Relaxed structures: In0.1875Ga0.8125Sb/In0.25Al0.75As0.125Sb0.875 on InAs0.875Sb0.125(001)

Each layer is strained to the substrate's lattice, and an alloy is one quasirandom cell.

Bulk In0.25Al0.75As0.125Sb0.875, strained in its (001) plane (12 Al, 2 As, 4 In and 14 Sb atoms), relaxed in r2SCAN+rVV10:
32
Lattice="8.6847 0 0 0 8.6847 0 0 0 12.4799" pbc="T T T"
In 0.006 0.026 0.778
Al 4.342 0.043 0.814
Al 4.353 4.31 0.823
In 8.674 4.324 0.803
Sb 2.235 0.032 2.447
Sb 2.246 4.323 2.425
Sb 6.438 4.314 2.444
Sb 6.456 0.039 2.469
Al 2.205 6.508 3.922
Al 2.1 2.193 4.014
Al 6.6 2.209 4.039
Al 6.48 6.491 3.95
As 0.014 2.284 5.406
Sb 0.016 6.407 5.421
Sb 4.344 2.188 5.491
Sb 4.324 6.484 5.529
In 8.668 0.096 6.92
Al 4.356 0.012 6.99
Al 0.086 4.227 6.991
Al 4.246 4.31 7.084
As 2.16 4.228 8.443
Sb 2.247 0.092 8.539
Sb 6.515 4.319 8.518
Sb 6.434 0.008 8.611
Al 2.215 2.292 10.014
In 2.206 6.395 10.01
Al 6.468 2.192 10.117
Al 6.471 6.482 10.093
Sb 0.026 2.192 11.511
Sb 8.618 6.501 11.593
Sb 4.316 2.2 11.689
Sb 4.403 6.497 11.781

A superlattice of the two layers (18 Al, 3 As, 20 Ga, 10 In and 45 Sb atoms), relaxed in r2SCAN:
96
Lattice="8.6847 0 0 0 8.6847 0 0 0 37.4244" pbc="T T T"
In 0.002 0.091 0.732
Ga 8.684 4.256 0.726
Ga 4.34 0.005 0.818
Ga 4.344 4.338 0.805
Sb 2.171 4.323 2.303
Sb 6.515 4.321 2.306
Sb 2.251 0.011 2.392
Sb 6.434 0.013 2.388
Ga 2.224 2.189 3.884
Ga 6.462 2.187 3.885
Ga 2.198 6.49 3.856
Ga 6.488 6.492 3.853
Sb 0.001 2.171 5.304
Sb 0 6.511 5.306
Sb 4.343 2.182 5.492
Sb 4.343 6.5 5.451
In 0 0.001 7.027
In 0 4.34 7.028
Ga 4.343 4.35 7.011
Ga 4.343 8.675 7.024
Sb 2.276 4.345 8.634
Sb 6.41 4.345 8.635
Sb 2.26 8.682 8.661
Sb 6.426 8.682 8.662
Ga 2.223 2.188 10.166
Ga 6.464 2.189 10.168
Ga 2.222 6.496 10.169
Ga 6.465 6.496 10.17
Sb 0.002 2.257 11.627
Sb 0.002 6.429 11.624
Sb 4.343 2.173 11.755
Sb 4.343 6.513 11.754
Ga 4.343 0 13.269
Ga 0.003 4.347 13.259
Ga 4.342 4.343 13.27
In 0.002 8.682 13.264
Sb 2.189 4.347 14.806
Sb 6.499 4.347 14.798
Sb 2.274 8.682 14.877
Sb 6.414 8.682 14.876
Ga 6.468 2.19 16.349
Ga 2.222 2.186 16.356
Ga 2.238 6.501 16.371
Ga 6.451 6.498 16.366
Sb 8.683 2.165 17.779
Sb 0 6.523 17.77
Sb 4.349 2.18 17.96
Sb 4.347 6.509 18.012
Al 4.343 4.317 19.536
In 0.006 4.351 19.483
In 8.672 8.68 19.512
Al 4.355 0.03 19.563
Sb 2.241 4.321 21.144
Sb 6.449 4.329 21.135
Sb 2.229 0.031 21.171
Sb 6.457 0.02 21.217
Al 2.206 6.505 22.644
Al 2.095 2.193 22.736
Al 6.603 2.22 22.742
Al 6.48 6.475 22.686
As 0.009 2.285 24.126
Sb 0.02 6.403 24.148
Sb 4.348 2.193 24.202
Sb 4.322 6.479 24.255
In 8.665 0.095 25.644
Al 4.358 0.016 25.706
Al 0.085 4.224 25.715
Al 4.246 4.306 25.805
As 2.16 4.228 27.162
Sb 6.514 4.32 27.243
Sb 6.43 0.009 27.336
Sb 2.25 0.094 27.258
Al 2.213 2.296 28.731
In 2.204 6.394 28.733
Al 6.469 2.193 28.842
Al 6.469 6.483 28.819
Sb 0.029 2.2 30.233
Sb 8.616 6.493 30.321
Sb 4.311 2.205 30.409
Sb 4.399 6.493 30.508
In 0.021 0.029 31.972
Al 4.33 0.048 32.009
Al 4.352 4.307 32.034
In 8.667 4.32 32.025
Sb 6.455 0.052 33.636
Sb 2.25 4.321 33.643
Sb 2.238 0.035 33.663
Sb 6.427 4.304 33.671
Al 2.209 6.506 35.138
Al 6.476 6.52 35.122
Al 2.096 2.195 35.239
Al 6.591 2.181 35.255
As 0.004 2.264 36.618
Sb 8.681 6.431 36.602
Sb 4.34 2.166 36.723
Sb 4.347 6.522 36.722
